Relaxed structures: Fm-3m LaS(100) on Im-3m V(100)

1 cell of LaS(100) on 2 of V(100), with [01-1] along [01-1]; the film is strained by +1.6% and +1.6% in the plane and −0.4% along its normal. The learned potential PET-MAD placed the film on the substrate, for up to three pairs of terminations. DFT then relaxed up to 6 Å on each side of the interface, with the rest of the substrate held and the rest of the film rigid, and the same atoms of each slab alone.

The interface (4 La, 4 S and 16 V atoms), relaxed in r2SCAN+rVV10:
24
Lattice="2.9789 2.9789 0 -2.9789 2.9789 0 0 0 34.56" pbc="T T F"
V -1.492 4.461 6.634
V 1.487 4.461 6.634
V -0.001 2.973 7.97
V -0.001 5.952 7.97
V -1.49 4.466 9.469
V 1.489 4.466 9.469
V 0 2.977 10.994
V 0 5.956 10.994
V -1.489 1.491 12.444
V -1.489 4.466 12.445
V 0 0.001 13.944
V 0.003 2.98 13.944
V -1.488 1.511 15.444
V -1.488 4.45 15.444
V 0.279 2.981 16.868
V 2.704 2.982 16.868
S 1.492 2.983 19.042
La -1.487 2.983 19.091
S -1.486 2.985 22.001
La 1.493 2.984 22.014
La -1.484 2.985 24.914
S 1.492 2.985 24.902
La 1.491 2.985 27.689
S -1.487 2.985 27.932

The strained slab of Fm-3m LaS(100) alone (4 La and 4 S atoms), relaxed in r2SCAN+rVV10:
8
Lattice="2.9789 2.9789 0 -2.9789 2.9789 0 0 0 22.4" pbc="T T F"
S 1.495 2.99 6.721
La -1.484 2.99 6.979
La 1.497 2.989 9.748
S -1.482 2.989 9.758
S 1.496 2.988 12.647
La -1.481 2.989 12.658
La 1.494 2.988 15.433
S -1.484 2.988 15.676
